Relaxed structures: Fm-3m PbS(100) on F-43m ZnS(110)

6 cells of PbS(100) on 5 of ZnS(110), with [01-3] along [1-11]; the film is strained by +1.0% and −4.8% in the plane and +0.7% along its normal. The learned potential PET-MAD placed the film on the substrate, for up to three pairs of terminations. DFT then relaxed up to 6 Å on each side of the interface, with the rest of the substrate held and the rest of the film rigid, and the same atoms of each slab alone.

The strained slab of Fm-3m PbS(100) alone (48 Pb and 48 S atoms), relaxed in r2SCAN+rVV10:
96
Lattice="-7.595 5.3705 0 -3.7975 -10.7409 0 0 0 34.56" pbc="T T F"
Pb -2.563 -7.149 6.814
Pb -8.259 -5.359 6.814
Pb -4.462 -3.569 6.814
Pb -0.664 -1.778 6.814
Pb -6.36 0.012 6.814
Pb -2.563 1.802 6.814
S -3.503 -9.831 6.895
S -5.402 -6.25 6.895
S -1.605 -4.46 6.895
S -7.301 -2.67 6.895
S -3.503 -0.88 6.895
S -5.402 2.7 6.895
S -2.557 -7.144 9.62
S -8.253 -5.354 9.62
S -4.455 -3.564 9.62
S -0.658 -1.774 9.62
S -6.354 0.016 9.62
S -2.557 1.806 9.62
Pb -3.509 -9.83 9.683
Pb -5.408 -6.25 9.683
Pb -1.61 -4.46 9.683
Pb -7.306 -2.67 9.683
Pb -3.509 -0.88 9.683
Pb -5.408 2.701 9.683
S -3.513 -9.828 12.789
Pb -2.564 -7.143 12.789
S -5.412 -6.248 12.789
Pb -8.26 -5.353 12.789
S -1.614 -4.458 12.789
Pb -4.463 -3.563 12.789
S -7.311 -2.668 12.789
Pb -0.665 -1.772 12.789
S -3.513 -0.877 12.789
Pb -6.361 0.018 12.789
Pb -2.564 1.808 12.789
S -5.412 2.703 12.789
Pb -3.513 -9.828 15.784
S -2.564 -7.143 15.784
Pb -5.412 -6.248 15.784
S -8.26 -5.353 15.784
Pb -1.614 -4.458 15.784
S -4.463 -3.563 15.784
Pb -7.311 -2.668 15.784
S -0.665 -1.772 15.784
Pb -3.513 -0.877 15.784
S -6.361 0.018 15.784
S -2.564 1.808 15.784
Pb -5.412 2.703 15.784
S -3.513 -9.828 18.778
Pb -2.564 -7.143 18.778
S -5.412 -6.248 18.778
Pb -8.26 -5.353 18.778
S -1.614 -4.458 18.778
Pb -4.463 -3.563 18.778
S -7.311 -2.668 18.778
Pb -0.665 -1.772 18.778
S -3.513 -0.877 18.778
Pb -6.361 0.018 18.778
Pb -2.564 1.808 18.778
S -5.412 2.703 18.778
Pb -3.513 -9.828 21.772
S -2.564 -7.143 21.772
Pb -5.412 -6.248 21.772
S -8.26 -5.353 21.772
Pb -1.614 -4.458 21.772
S -4.463 -3.563 21.772
Pb -7.311 -2.668 21.772
S -0.665 -1.772 21.772
Pb -3.513 -0.877 21.772
S -6.361 0.018 21.772
S -2.564 1.808 21.772
Pb -5.412 2.703 21.772
S -3.506 -9.83 24.94
Pb -2.559 -7.145 24.876
S -5.405 -6.249 24.94
Pb -8.256 -5.355 24.876
S -1.607 -4.459 24.94
Pb -4.458 -3.565 24.876
S -7.304 -2.669 24.94
Pb -0.661 -1.774 24.876
S -3.506 -0.879 24.94
Pb -6.357 0.016 24.876
Pb -2.559 1.806 24.876
S -5.405 2.701 24.94
Pb -3.511 -9.834 27.746
S -2.555 -7.146 27.665
Pb -5.41 -6.254 27.746
S -8.251 -5.355 27.665
Pb -1.613 -4.464 27.746
S -4.453 -3.565 27.665
Pb -7.309 -2.673 27.746
S -0.656 -1.775 27.665
Pb -3.511 -0.883 27.746
S -6.352 0.015 27.665
S -2.555 1.805 27.665
Pb -5.41 2.697 27.746
